Relaxed point defects in Na2ZrO3 (C2/m)

Each is one defect in a periodic cell, named by the atoms that it adds and removes. Nearby atoms may have rearranged, and its site needn't be the most stable one. Unless it was free, the lattice is the bulk crystal's, which may come from another functional.

Na in place of one O atom (Na25O35Zr12, charge +1), loosely relaxed in r2SCAN:
72
Lattice="0 -9.7201 0 -8.4395 -4.8601 0.032 3.7946 0 -10.9031" pbc="T T T"
Na -1.835 -9.726 -10.867
Zr -1.823 -6.483 -10.88
O 2.031 -6.629 -9.755
O 2.023 -3.055 -9.762
O -0.759 -11.503 -9.738
O -3.917 -9.696 -9.721
O 1.787 -9.704 -9.725
O -0.771 -7.905 -9.729
O -3.614 -6.626 -9.744
O -1.09 -4.832 -9.721
Na -4.39 -4.675 -9.017
Na -2.769 -11.25 -8.162
Na 0.007 -9.725 -8.181
Na -2.785 -8.17 -8.158
Na 0.062 -6.396 -8.162
Na 0.087 -3.288 -8.19
Na -5.565 -9.719 -8.127
Na 2.672 -1.675 -8.081
Na 2.539 -7.978 -8.024
Na -2.305 -4.872 -7.831
O -4.425 -4.85 -6.678
O -4.791 -11.489 -6.551
O -1.64 -9.707 -6.591
O -4.769 -7.93 -6.576
O 0.849 -7.899 -6.571
O -1.932 -6.659 -6.566
O 1.157 -4.852 -6.596
O -1.927 -3.055 -6.556
O 0.863 -1.788 -6.589
Na -6.537 -14.567 -5.413
Zr -3.734 -12.928 -5.44
Zr -6.551 -11.32 -5.362
Zr -0.911 -11.328 -5.431
Na -3.731 -9.709 -5.446
Zr -6.535 -8.09 -5.402
Zr -0.905 -8.092 -5.419
Zr -3.736 -6.49 -5.437
Na -0.893 -4.85 -5.332
O -5.495 -12.783 -4.265
O -2.698 -11.501 -4.293
O -0.171 -9.712 -4.252
O -2.699 -7.916 -4.29
O -5.497 -6.634 -4.277
O 0.125 -6.641 -4.26
O -3.008 -4.851 -4.296
O 0.139 -3.049 -4.287
O -5.8 -9.705 -4.23
Na -1.946 -9.714 -2.8
Na -7.433 -13.006 -2.732
Na -4.642 -11.235 -2.722
Na -7.474 -9.674 -2.68
Na -4.669 -8.163 -2.704
Na -7.427 -6.419 -2.745
Na -1.878 -6.373 -2.738
Na -4.664 -4.861 -2.734
Na -1.87 -3.309 -2.725
O -1.064 -7.862 -1.185
O -6.31 -4.844 -1.168
O -0.724 -4.825 -1.19
O -3.828 -3.026 -1.167
O -1.056 -1.81 -1.184
O -6.678 -11.529 -1.096
O -3.533 -9.694 -1.144
O -6.651 -7.905 -1.123
O -3.85 -6.642 -1.131
Na -0.021 -9.72 -0.55
Zr -2.805 -11.331 -0.005
Zr -8.432 -8.081 0.019
Zr -2.808 -8.075 -0.002
Zr -0.024 -6.453 -0.037
Na -2.804 -4.838 -0.005
Zr -5.581 -3.226 -0.015

Na in place of one O atom (Na25O35Zr12, charge +3), loosely relaxed in r2SCAN:
72
Lattice="0 -9.7201 0 -8.4395 -4.8601 0.032 3.7946 0 -10.9031" pbc="T T T"
Zr 1.055 -1.577 -10.87
Na -1.855 -9.773 -10.849
Zr -4.624 -8.026 -10.848
Na 0.996 -4.851 -10.846
O -0.742 -11.556 -9.776
O -3.6 -6.617 -9.753
O 2.034 -3.058 -9.753
O -3.954 -9.727 -9.742
O 1.831 -9.707 -9.723
O -0.767 -7.919 -9.725
O 2.081 -6.689 -9.707
O -1.153 -4.823 -9.687
Na -4.451 -4.792 -9.015
Na -2.75 -11.084 -8.066
Na -5.57 -9.716 -8.086
Na 0.025 -9.705 -8.134
Na -2.78 -8.136 -8.12
Na 0.049 -6.415 -8.115
Na 0.05 -3.279 -8.127
Na 2.618 -1.697 -8.033
Na 2.471 -8.042 -7.949
Na -2.275 -4.91 -7.768
O -4.415 -4.83 -6.754
O -4.797 -11.494 -6.604
O -1.636 -9.686 -6.582
O -4.774 -7.925 -6.587
O -1.922 -6.666 -6.555
O 1.147 -4.847 -6.593
O -1.945 -3.009 -6.63
O 0.861 -1.771 -6.587
O 0.834 -7.899 -6.537
Zr -3.727 -12.922 -5.477
Na -3.735 -9.694 -5.46
Na -6.539 -14.556 -5.39
Zr -6.558 -11.304 -5.355
Zr -0.907 -11.318 -5.424
Zr -6.54 -8.086 -5.411
Zr -0.906 -8.08 -5.391
Zr -3.729 -6.493 -5.449
Na -0.892 -4.844 -5.338
O -5.474 -12.757 -4.268
O -2.7 -11.496 -4.316
O -2.721 -7.907 -4.282
O -5.494 -6.625 -4.291
O -3.01 -4.841 -4.342
O 0.132 -3.047 -4.29
O -5.795 -9.694 -4.222
O -0.174 -9.711 -4.229
O 0.138 -6.621 -4.227
Na -4.496 -11.203 -2.836
Na -1.972 -9.681 -2.829
Na -7.39 -6.418 -2.79
Na -1.91 -6.37 -2.783
Na -4.668 -4.898 -2.81
Na 0.891 -4.695 -2.811
Na -1.873 -3.294 -2.763
Na -7.393 -12.987 -2.745
Na -4.655 -8.156 -2.741
O -1.092 -7.86 -1.179
O -6.277 -4.877 -1.172
O -0.79 -4.8 -1.233
O -3.751 -3.068 -1.219
O -1.049 -1.827 -1.171
O -3.533 -9.713 -1.118
O -6.653 -7.931 -1.111
O -3.827 -6.629 -1.105
O -6.814 -11.784 -0.707
Na 0.001 -9.704 -0.732
Zr -0.196 -6.299 -0.124
Zr -5.343 -3.305 -0.112
Zr -2.829 -8.089 -0.007
Zr -5.604 -6.527 0.002

Na in place of one O atom (Na25O35Zr12, charge -1), loosely relaxed in r2SCAN:
72
Lattice="0 -9.7201 0 -8.4395 -4.8601 0.032 3.7946 0 -10.9031" pbc="T T T"
Zr 0.925 -11.346 -10.874
Zr 0.925 -8.097 -10.875
O 2.019 -6.654 -9.756
O 2.016 -3.07 -9.752
O -3.63 -12.811 -9.734
O -0.791 -11.424 -9.734
O -3.913 -9.721 -9.714
O 1.728 -9.721 -9.722
O -0.79 -8.017 -9.734
O -3.634 -6.627 -9.728
Na 1.04 -4.865 -8.943
Na -2.748 -11.27 -8.226
Na 0.021 -9.721 -8.177
Na -2.751 -8.171 -8.229
Na 2.86 -8.183 -8.22
Na -5.575 -6.4 -8.188
Na -2.821 -4.861 -8.198
Na -0.24 -6.694 -8.036
Na -0.236 -3.028 -8.038
Na -5.212 -9.721 -7.905
O 1.221 -4.864 -6.66
O -4.77 -11.516 -6.562
O -1.68 -9.722 -6.584
O 0.834 -7.962 -6.552
O -4.769 -7.928 -6.56
O -1.992 -6.696 -6.554
O -4.472 -4.863 -6.579
O -1.993 -3.028 -6.554
O 0.837 -1.761 -6.551
Na -0.935 -4.862 -5.493
Zr -3.742 -12.952 -5.417
Zr -0.948 -11.33 -5.386
Na 1.885 -9.721 -5.443
Zr -0.949 -8.116 -5.386
Zr -3.741 -6.492 -5.417
Zr 1.878 -6.502 -5.437
Zr 1.876 -3.222 -5.436
Na -3.74 -9.722 -5.336
O -5.52 -12.782 -4.278
O -5.829 -9.72 -4.26
O -5.517 -6.662 -4.279
O 0.098 -6.633 -4.31
O -3.002 -4.859 -4.258
O 0.097 -3.091 -4.308
O -2.712 -11.506 -4.25
O -0.207 -9.72 -4.237
O -2.711 -7.934 -4.249
Na -4.734 -11.261 -2.653
Na -4.726 -8.182 -2.656
Na 0.913 -8.185 -2.701
Na -1.838 -6.417 -2.733
Na -4.777 -4.863 -2.746
Na 0.933 -4.864 -2.728
Na -1.839 -3.306 -2.735
Na 0.912 -1.536 -2.699
Na -1.856 -9.722 -2.644
O -6.517 -4.861 -1.31
O -6.748 -11.477 -1.201
O -3.563 -9.723 -1.179
O -6.747 -7.959 -1.193
O -1.08 -7.923 -1.163
O -3.888 -6.659 -1.16
O -0.755 -4.859 -1.212
O -3.889 -3.059 -1.16
O -1.079 -1.799 -1.166
Na -2.811 -4.86 -0.443
Zr -8.409 -11.365 -0.016
Na -5.653 -9.721 -0.022
Na -0.03 -9.72 -0.043
Zr -8.412 -8.076 -0.017
Zr -5.643 -6.385 -0.001
Zr -5.645 -3.338 0

Na in place of one O atom (Na25O35Zr12, charge +2, atomic moments summing to 0.3 μB), loosely relaxed in r2SCAN:
72
Lattice="0 -9.7201 0 -8.4395 -4.8601 0.032 3.7946 0 -10.9031" pbc="T T T"
Zr 1.023 -11.31 -10.874
Na -1.826 -9.721 -10.87
Zr -4.628 -8.049 -10.852
Na 0.993 -4.839 -10.874
O -0.766 -11.514 -9.754
O -3.915 -9.714 -9.73
O 1.811 -9.703 -9.722
O -0.762 -7.894 -9.734
O -3.61 -6.615 -9.743
O 2.06 -6.643 -9.743
O -1.114 -4.818 -9.713
O 2.031 -3.052 -9.747
Na -4.419 -4.722 -9.006
Na 0.012 -9.709 -8.164
Na 0.068 -3.286 -8.163
Na -2.758 -11.182 -8.116
Na -5.562 -9.719 -8.107
Na -2.782 -8.157 -8.135
Na 0.052 -6.398 -8.134
Na 2.504 -7.999 -7.998
Na 2.643 -1.683 -8.045
Na -2.295 -4.894 -7.812
O -4.421 -4.847 -6.709
O -4.793 -11.497 -6.579
O -1.643 -9.708 -6.591
O -4.774 -7.934 -6.578
O 0.839 -7.905 -6.56
O -1.932 -6.665 -6.561
O 1.153 -4.853 -6.595
O -1.938 -3.041 -6.592
O 0.857 -1.785 -6.588
Zr -3.732 -12.929 -5.455
Na -6.538 -14.568 -5.408
Zr -6.554 -11.319 -5.364
Zr -0.912 -11.333 -5.428
Na -3.736 -9.709 -5.45
Zr -6.542 -8.092 -5.403
Zr -0.91 -8.096 -5.411
Zr -3.738 -6.496 -5.441
Na -0.896 -4.852 -5.337
O -5.488 -12.777 -4.27
O -2.702 -11.506 -4.298
O -2.71 -7.918 -4.286
O -5.498 -6.636 -4.28
O 0.127 -6.638 -4.254
O -3.011 -4.851 -4.314
O 0.131 -3.059 -4.283
O -5.8 -9.705 -4.228
O -0.175 -9.719 -4.247
Na -4.599 -11.226 -2.76
Na -1.959 -9.71 -2.818
Na -7.413 -6.424 -2.771
Na -1.89 -6.38 -2.762
Na -4.674 -4.881 -2.77
Na -7.42 -13.003 -2.747
Na -4.66 -8.162 -2.717
Na 0.943 -4.785 -2.744
Na -1.869 -3.313 -2.743
O -1.052 -7.862 -1.18
O -6.311 -4.839 -1.167
O -0.75 -4.835 -1.187
O -3.816 -3.053 -1.166
O -1.062 -1.833 -1.174
O -3.517 -9.701 -1.126
O -6.658 -7.902 -1.11
O -3.839 -6.632 -1.124
O -6.7 -11.574 -1.014
Na -0.018 -9.725 -0.615
Zr -0.071 -6.379 -0.084
Zr -5.486 -3.234 -0.068
Zr -2.805 -8.065 -0.005
Zr -5.609 -6.481 0.015

Na in place of one Zr atom (Na25O36Zr11, charge -3), loosely relaxed in r2SCAN:
72
Lattice="0 -9.7201 0 -8.4395 -4.8601 0.032 3.7946 0 -10.9031" pbc="T T T"
Zr -1.926 -12.904 -10.875
Na -1.868 -9.748 -10.876
Na 3.793 -9.684 -10.902
Zr -4.643 -8.21 -10.868
Na 3.791 -6.49 -10.902
Zr -1.838 -6.493 -10.839
O -0.783 -11.511 -9.711
O 1.725 -9.733 -9.71
O -0.862 -7.962 -9.728
O -3.6 -6.585 -9.719
O -1.032 -4.912 -9.712
O 2.013 -3.073 -9.726
O -3.474 -12.948 -9.612
O -3.842 -9.542 -9.594
O 1.819 -6.689 -9.629
Na -5.477 -13.013 -8.294
Na -2.809 -11.233 -8.278
Na -0.01 -9.703 -8.257
Na 2.791 -4.954 -8.315
Na 0.07 -3.337 -8.255
Na -2.769 -8.135 -8.202
Na -5.544 -6.4 -8.229
Na 0.041 -6.44 -8.217
Na -2.76 -4.87 -8.202
O -4.776 -11.511 -6.581
O -1.648 -9.705 -6.596
O -4.774 -7.902 -6.555
O 0.844 -7.928 -6.565
O -1.956 -6.644 -6.555
O -4.46 -4.861 -6.586
O 1.162 -4.857 -6.6
O -1.947 -3.063 -6.579
O 0.857 -1.792 -6.599
Zr -3.728 -12.947 -5.452
Zr -0.916 -11.339 -5.461
Na -3.739 -9.712 -5.458
Na 1.897 -9.716 -5.451
Zr 1.895 -6.496 -5.451
Zr -6.539 -8.089 -5.419
Zr -0.914 -8.089 -5.42
Zr -3.737 -6.482 -5.409
Na -0.908 -4.852 -5.41
O -5.487 -12.787 -4.305
O -2.692 -11.504 -4.312
O -5.808 -9.719 -4.268
O -0.185 -9.723 -4.282
O -2.697 -7.923 -4.291
O -5.506 -6.651 -4.267
O 0.128 -6.652 -4.288
O -3 -4.846 -4.274
O 0.129 -3.04 -4.316
Na -1.886 -9.73 -2.669
Na -1.878 -3.276 -2.671
Na -4.688 -11.299 -2.649
Na -7.437 -9.812 -2.554
Na -4.713 -8.197 -2.617
Na 0.828 -8.152 -2.575
Na -1.839 -6.369 -2.585
Na -4.638 -4.843 -2.611
Na 0.895 -1.538 -2.637
O -1.172 -8.087 -1.258
O -0.806 -4.679 -1.275
O -6.466 -11.551 -1.239
O -3.613 -9.769 -1.156
O -3.865 -6.651 -1.157
O -6.372 -4.872 -1.159
O -6.66 -7.934 -1.146
O -3.784 -3.102 -1.142
O -1.05 -1.727 -1.148
Zr -2.718 -8.043 0.011
Na -2.78 -4.887 0.008
Zr -2.815 -1.631 -0.028

Na in place of one Zr atom (Na25O36Zr11, charge -2, atomic moments summing to 0.8 μB), loosely relaxed in r2SCAN:
72
Lattice="0 -9.7201 0 -8.4395 -4.8601 0.032 3.7946 0 -10.9031" pbc="T T T"
Zr -1.875 -12.93 -10.877
Na -4.644 -11.334 -10.867
Na -1.871 -9.748 -10.87
Na 3.794 -9.686 -10.899
Zr 1.017 -8.064 -10.876
Zr -1.844 -6.492 -10.858
O -0.78 -11.516 -9.717
O 1.715 -9.732 -9.716
O -0.852 -7.959 -9.729
O -3.607 -6.594 -9.723
O -1.042 -4.9 -9.715
O 2.012 -3.071 -9.73
O -3.476 -12.94 -9.628
O -3.84 -9.543 -9.599
O 1.829 -6.695 -9.646
Na -5.491 -13.021 -8.261
Na 2.809 -4.941 -8.281
Na -2.804 -11.231 -8.249
Na 0.004 -9.71 -8.219
Na -2.775 -8.137 -8.176
Na -5.555 -6.4 -8.199
Na 0.022 -6.429 -8.196
Na -2.752 -4.877 -8.176
Na 0.064 -3.335 -8.221
O -4.777 -11.515 -6.583
O -1.649 -9.705 -6.596
O -4.773 -7.904 -6.558
O 0.843 -7.924 -6.574
O -1.955 -6.642 -6.561
O -4.458 -4.86 -6.591
O 1.162 -4.858 -6.608
O -1.95 -3.062 -6.59
O 0.858 -1.791 -6.602
Zr -3.723 -12.948 -5.45
Na -3.738 -9.712 -5.457
Na 1.897 -9.715 -5.451
Zr 1.893 -6.491 -5.451
Zr -0.916 -1.623 -5.46
Zr -6.541 -8.091 -5.418
Zr -0.916 -8.086 -5.421
Zr -3.735 -6.482 -5.411
Na -0.908 -4.851 -5.412
O -5.487 -12.783 -4.299
O -2.692 -11.503 -4.306
O -5.808 -9.72 -4.262
O -0.187 -9.722 -4.28
O -2.694 -7.921 -4.282
O -5.506 -6.65 -4.266
O 0.129 -6.653 -4.283
O -2.997 -4.847 -4.271
O 0.128 -3.043 -4.311
Na -4.668 -11.292 -2.673
Na -1.893 -9.743 -2.698
Na -4.654 -4.848 -2.65
Na -1.873 -3.279 -2.692
Na 0.907 -1.538 -2.667
Na -7.453 -9.802 -2.588
Na -4.707 -8.193 -2.65
Na 0.851 -8.16 -2.612
Na -1.85 -6.37 -2.618
O -0.803 -4.686 -1.267
O -6.47 -11.551 -1.226
O -3.602 -9.755 -1.157
O -1.172 -8.084 -1.246
O -6.366 -4.869 -1.154
O -6.661 -7.929 -1.139
O -3.871 -6.656 -1.148
O -3.799 -3.098 -1.141
O -1.045 -1.735 -1.144
Na -2.776 -4.889 0.002
Zr 0.001 -3.326 0
Zr -2.808 -1.641 -0.008

Zr in place of one O atom (Na24O35Zr13, charge +2, atomic moments summing to 1.3 μB), loosely relaxed in r2SCAN:
72
Lattice="0 -9.7201 0 -8.4395 -4.8601 0.032 3.7946 0 -10.9031" pbc="T T T"
Zr -4.624 -8.132 -10.868
Na -4.633 -4.941 -10.854
O 1.716 -9.779 -9.762
O -0.753 -7.983 -9.808
O 2.025 -6.729 -9.834
O -1.05 -4.948 -9.797
O 2.021 -3.141 -9.762
O -0.853 -11.513 -9.665
O -3.554 -6.728 -9.749
O -3.819 -9.869 -9.541
Zr -2.697 -11.565 -8.509
Na 2.486 -5.006 -8.483
Na -2.429 -8.08 -8.353
Na 0.081 -9.749 -8.171
Na 2.75 -8.254 -8.176
Na 0.029 -6.446 -8.234
Na -2.761 -5.051 -8.178
Na 0.095 -3.394 -8.211
Na 2.848 -1.548 -8.203
Na -3.892 -9.545 -7.213
O -2.004 -3.018 -6.788
O -4.71 -11.507 -6.692
O -1.716 -9.736 -6.678
O 1.169 -4.876 -6.667
O 0.848 -7.938 -6.648
O -4.84 -7.828 -6.571
O -1.967 -6.68 -6.624
O -4.469 -4.879 -6.601
O 0.83 -1.812 -6.637
Zr -0.922 -8.08 -5.475
Zr 1.882 -6.491 -5.512
Na -0.922 -4.871 -5.494
Zr -3.748 -3.268 -5.47
Zr 1.874 -3.228 -5.466
Zr -0.906 -1.625 -5.479
Na 1.891 -0.02 -5.483
Zr -3.742 -6.487 -5.425
Na -3.692 -9.773 -4.847
O -5.484 -12.781 -4.36
O -0.202 -9.744 -4.35
O 0.138 -6.669 -4.357
O -2.641 -11.61 -4.326
O -5.835 -9.74 -4.289
O -2.663 -7.913 -4.293
O -5.517 -6.669 -4.264
O -2.974 -4.857 -4.311
O 0.091 -3.082 -4.347
Na 0.947 -8.237 -2.787
Na -4.677 -4.905 -2.757
Na 0.927 -4.889 -2.772
Na -1.839 -3.348 -2.752
Na 0.956 -1.595 -2.75
Na -4.75 -11.349 -2.673
Na -4.737 -8.199 -2.699
Na -1.862 -6.44 -2.738
Na -1.742 -9.781 -2.647
O -6.672 -11.617 -1.203
O -3.529 -9.809 -1.199
O -6.671 -8.004 -1.15
O -0.989 -8.03 -1.183
O -3.836 -6.72 -1.209
O -6.388 -4.927 -1.183
O -0.681 -4.876 -1.151
O -3.814 -3.087 -1.156
O -1.007 -1.85 -1.111
Na -5.607 -9.776 -0.106
Zr -0.004 -6.563 -0.113
Zr -5.59 -6.544 -0.062
Na -2.803 -4.92 -0.118
Zr -5.597 -3.342 -0.073
Zr -2.8 -8.162 -0.045
Zr -2.796 -1.683 -0.003

Zr in place of one O atom (Na24O35Zr13, charge +4), loosely relaxed in r2SCAN:
72
Lattice="0 -9.7201 0 -8.4395 -4.8601 0.032 3.7946 0 -10.9031" pbc="T T T"
Na -1.835 -9.72 -10.837
Na -4.617 -4.861 -10.82
O -3.558 -12.76 -9.735
O -0.787 -11.514 -9.732
O -3.963 -9.72 -9.674
O 1.705 -9.721 -9.731
O -0.787 -7.929 -9.73
O -3.556 -6.682 -9.736
O 1.998 -6.615 -9.685
O 1.991 -3.112 -9.686
Zr 1.195 -4.865 -9.221
Na -2.769 -11.297 -8.129
Na 0.037 -9.721 -8.119
Na 2.828 -8.211 -8.133
Na -2.778 -8.146 -8.125
Na -2.837 -4.861 -8.119
Na 2.827 -1.513 -8.13
Na -0.344 -6.727 -7.936
Na -0.34 -3 -7.938
Na -4.941 -9.722 -7.661
O 1.111 -4.864 -7.271
O -1.709 -9.723 -6.567
O 0.804 -7.976 -6.568
O 0.806 -1.748 -6.57
O -4.782 -11.576 -6.515
O -4.783 -7.869 -6.512
O -2.011 -6.655 -6.508
O -4.465 -4.864 -6.515
O -2.012 -3.068 -6.51
Na 1.85 -9.722 -5.492
Zr -0.973 -11.314 -5.372
Zr -0.975 -8.132 -5.369
Zr 1.882 -6.621 -5.428
Zr -3.724 -6.474 -5.368
Na -0.954 -4.863 -5.402
Zr -3.727 -3.25 -5.37
Zr 1.88 -3.104 -5.427
Na -3.759 -9.723 -5.276
O -5.955 -9.722 -4.452
O 0.094 -6.647 -4.303
O 0.091 -3.08 -4.304
O -5.599 -12.794 -4.238
O -2.725 -11.493 -4.226
O -0.211 -9.723 -4.216
O -2.725 -7.954 -4.222
O -5.597 -6.652 -4.237
O -3.053 -4.861 -4.112
Na -5.032 -4.861 -2.915
Na -1.71 -6.533 -2.8
Na 0.912 -4.864 -2.801
Na -1.707 -3.19 -2.803
Na -4.695 -11.233 -2.736
Na -1.896 -9.723 -2.689
Na -4.694 -8.21 -2.734
Na 0.882 -8.182 -2.716
Na 0.885 -1.549 -2.717
Na -2.96 -4.857 -1.465
O -3.892 -6.768 -1.174
O -3.896 -2.95 -1.175
O -6.673 -11.482 -1.149
O -3.566 -9.721 -1.137
O -6.672 -7.96 -1.141
O -1.039 -7.907 -1.077
O -0.753 -4.861 -1.139
O -1.039 -1.816 -1.079
O -6.276 -4.862 -1.025
Zr -5.623 -12.861 -0.041
Zr -8.386 -11.346 0.014
Zr -2.835 -11.302 -0.012
Zr -8.391 -8.097 0.015
Zr -2.836 -8.142 -0.012
Zr -5.619 -6.578 -0.039

Zr in place of one O atom (Na24O35Zr13, charge +6), loosely relaxed in r2SCAN:
72
Lattice="0 -9.7201 0 -8.4395 -4.8601 0.032 3.7946 0 -10.9031" pbc="T T T"
Na 1.027 -4.708 -10.868
Zr -4.613 -11.29 -10.845
O 1.71 -9.639 -9.756
O -0.705 -7.86 -9.791
O 2.094 -6.577 -9.754
O 2.222 -2.858 -9.827
O -3.856 -9.58 -9.743
O -3.482 -12.811 -9.576
O -1.12 -4.719 -9.561
O -3.379 -6.314 -9.537
Na -4.474 -7.847 -8.435
Na -2.218 -8.178 -8.249
Na 2.81 -8.081 -8.159
Na 0.199 -6.327 -8.19
Na 0.186 -9.48 -8.088
Na 2.807 -5.116 -8.147
Zr -2.683 -4.815 -8.067
Na 0.249 -3.338 -8.147
Na -2.954 -11.117 -8.011
Na 2.53 -1.185 -8.048
O -1.986 -6.343 -6.839
O -4.346 -4.792 -6.817
O -1.98 -3.209 -6.844
O -1.605 -9.645 -6.677
O 0.859 -1.735 -6.663
O -4.762 -11.467 -6.581
O 0.875 -7.839 -6.627
O 1.209 -4.796 -6.607
O -4.773 -7.845 -6.441
Zr -0.85 -11.26 -5.529
Zr -0.833 -8.036 -5.452
Na -6.522 -14.498 -5.387
Zr -3.744 -12.848 -5.385
Zr -6.514 -11.265 -5.403
Na -3.705 -9.639 -5.426
Zr -6.542 -8.053 -5.374
Zr -3.742 -6.434 -5.352
Na -0.865 -4.801 -5.409
O -2.632 -11.473 -4.409
O -0.16 -9.648 -4.384
O -2.621 -7.805 -4.375
O -5.459 -12.738 -4.263
O 0.139 -6.605 -4.311
O -5.481 -6.53 -4.263
O -2.991 -4.771 -4.315
O 0.114 -2.966 -4.331
O -5.793 -9.653 -4.238
Na -1.842 -9.588 -2.855
Na -1.712 -3.273 -2.922
Na 0.946 -8.112 -2.77
Na -7.434 -6.297 -2.779
Na -1.808 -6.318 -2.751
Na -4.677 -4.875 -2.789
Na 0.95 -4.902 -2.81
Na -4.653 -11.168 -2.697
Na -4.646 -8.11 -2.736
O -0.897 -1.701 -1.318
O -3.447 -9.61 -1.212
O -6.312 -4.801 -1.179
O -0.688 -4.816 -1.196
O -6.588 -7.8 -1.113
O -0.934 -7.838 -1.129
O -3.785 -6.498 -1.123
O -6.626 -11.458 -1.049
O -3.897 -2.777 -0.707
Zr -2.488 -11.151 -0.177
Na -5.549 -9.623 -0.159
Zr 0.055 -3.258 -0.224
Zr -5.736 -13.009 -0.094
Zr -2.741 -7.972 -0.06
Na -8.373 -14.518 0.016
Zr -5.518 -6.464 0.001

Zr in place of one O atom (Na24O35Zr13, charge -2), loosely relaxed in r2SCAN:
72
Lattice="0 -9.7201 0 -8.4395 -4.8601 0.032 3.7946 0 -10.9031" pbc="T T T"
Zr 1.169 -8.037 -10.777
Zr -4.603 -11.403 -10.689
O -0.712 -11.481 -9.777
O -0.773 -7.903 -9.772
O -3.493 -6.639 -9.815
O -1.052 -4.818 -9.775
O 2.122 -3.036 -9.809
O -3.775 -9.604 -9.743
O 1.912 -6.353 -9.657
O 1.812 -9.762 -9.552
Na -0.345 -9.637 -8.454
Na -5.19 -6.543 -8.387
Zr -5.466 -12.784 -8.288
Na -2.725 -11.214 -8.157
Na -5.54 -9.614 -8.193
Na -2.752 -8.148 -8.211
Na 0.034 -6.313 -8.235
Na -2.681 -4.88 -8.2
Na 0.074 -3.306 -8.207
Na 1.712 -9.959 -7.304
O 0.8 -8.013 -6.799
O -4.537 -4.915 -6.77
O -4.603 -11.262 -6.658
O 1.138 -4.819 -6.66
O -1.627 -9.737 -6.626
O -4.77 -7.904 -6.605
O -1.945 -6.631 -6.64
O -1.873 -3.094 -6.611
O 0.809 -1.905 -6.556
Zr 1.956 -6.522 -5.7
Zr -3.749 -12.934 -5.642
Zr -0.877 -8.061 -5.482
Zr -3.703 -6.45 -5.454
Na -3.685 -9.668 -5.423
Zr -6.509 -8.146 -5.394
Na -0.886 -4.851 -5.434
Zr -0.937 -1.644 -5.42
Na -6.51 -4.852 -4.915
O -5.453 -12.754 -4.392
O 0.154 -6.666 -4.375
O -2.678 -11.492 -4.325
O -5.759 -9.714 -4.297
O -0.166 -9.692 -4.274
O -2.661 -7.896 -4.326
O -5.45 -6.655 -4.262
O -2.967 -4.848 -4.341
O 0.146 -3.068 -4.252
Na -4.598 -11.246 -2.839
Na -1.85 -3.279 -2.768
Na -7.459 -9.819 -2.738
Na -1.83 -9.642 -2.712
Na -4.583 -8.162 -2.687
Na 0.905 -8.059 -2.679
Na -1.832 -6.37 -2.678
Na -4.534 -4.825 -2.705
Na 0.938 -1.543 -2.705
O -0.731 -4.761 -1.251
O -3.488 -9.684 -1.154
O -6.582 -7.901 -1.22
O -0.997 -7.884 -1.173
O -3.766 -6.585 -1.165
O -6.285 -4.814 -1.233
O -3.756 -2.995 -1.2
O -0.967 -1.694 -1.196
O -6.591 -11.521 -1.111
Na -5.581 -9.697 -0.113
Zr -8.384 -8.143 -0.089
Zr -5.526 -6.479 -0.054
Na -2.742 -4.794 -0.056
Zr -5.518 -3.208 -0.077
Zr -2.717 -11.262 -0.021
Na -8.35 -4.846 -0.016

Zr in place of one O atom (Na24O35Zr13, charge -4), loosely relaxed in r2SCAN:
72
Lattice="0 -9.7201 0 -8.4395 -4.8601 0.032 3.7946 0 -10.9031" pbc="T T T"
Zr -2.014 -12.898 -10.712
O 2.06 -3.112 -9.796
O -0.613 -11.455 -9.739
O 1.748 -9.758 -9.732
O -3.92 -9.684 -9.652
O -0.762 -8.021 -9.717
O -3.542 -6.741 -9.739
O 1.981 -6.652 -9.717
O -0.972 -4.98 -9.718
Zr -4.196 -12.274 -8.808
Na -2.086 -10.799 -8.318
Na -5.485 -6.483 -8.262
Na 2.731 -4.805 -8.255
Na 0.067 -9.719 -8.21
Na 0.102 -6.43 -8.204
Na -0.035 -3.34 -8.176
Na -2.826 -8.158 -8.139
Na -2.648 -5.116 -8.136
Na 2.284 -8.725 -7.81
O -5.089 -11.46 -6.808
O -1.587 -9.669 -6.56
O -4.78 -7.938 -6.59
O -1.984 -6.663 -6.555
O 1.085 -4.799 -6.597
O 0.907 -1.707 -6.593
O 0.757 -7.937 -6.542
O -4.645 -4.976 -6.524
O -1.685 -3.115 -6.475
Zr -3.726 -12.87 -5.81
Na -3.752 -9.711 -5.528
Zr 1.892 -3.217 -5.492
Zr -6.535 -11.353 -5.376
Zr -3.745 -6.439 -5.364
Na -0.902 -4.863 -5.375
Zr -0.902 -1.622 -5.391
Zr -0.947 -8.072 -5.348
Na -6.557 -4.883 -5.22
O -2.746 -11.451 -4.417
O -5.529 -12.785 -4.327
O -5.774 -9.704 -4.291
O -2.964 -4.864 -4.328
O -0.16 -9.676 -4.18
O -2.742 -7.965 -4.246
O -5.5 -6.682 -4.22
O 0.078 -6.613 -4.249
O 0.185 -3.026 -4.247
Na -1.892 -3.279 -2.8
Na -4.678 -11.324 -2.731
Na -7.453 -9.711 -2.72
Na -1.882 -9.704 -2.711
Na -4.66 -8.207 -2.679
Na -1.91 -6.341 -2.702
Na -4.643 -4.694 -2.691
Na -7.496 -13.053 -2.636
Na -7.458 -6.415 -2.635
O -0.786 -4.728 -1.358
O -6.579 -11.481 -1.283
O -1.147 -7.961 -1.337
O -3.706 -3.079 -1.265
O -3.544 -9.755 -1.2
O -6.609 -7.999 -1.178
O -3.815 -6.69 -1.152
O -6.337 -4.941 -1.151
O -0.952 -1.757 -1.203
Zr -8.375 -11.349 -0.147
Na -5.578 -9.751 -0.069
Na -2.817 -4.864 -0.056
Zr -2.799 -1.708 -0.109
Zr -8.398 -8.169 -0.044
Zr -2.704 -8.123 0.005
Zr -5.572 -6.483 0.019
Na -8.411 -4.925 -0.014
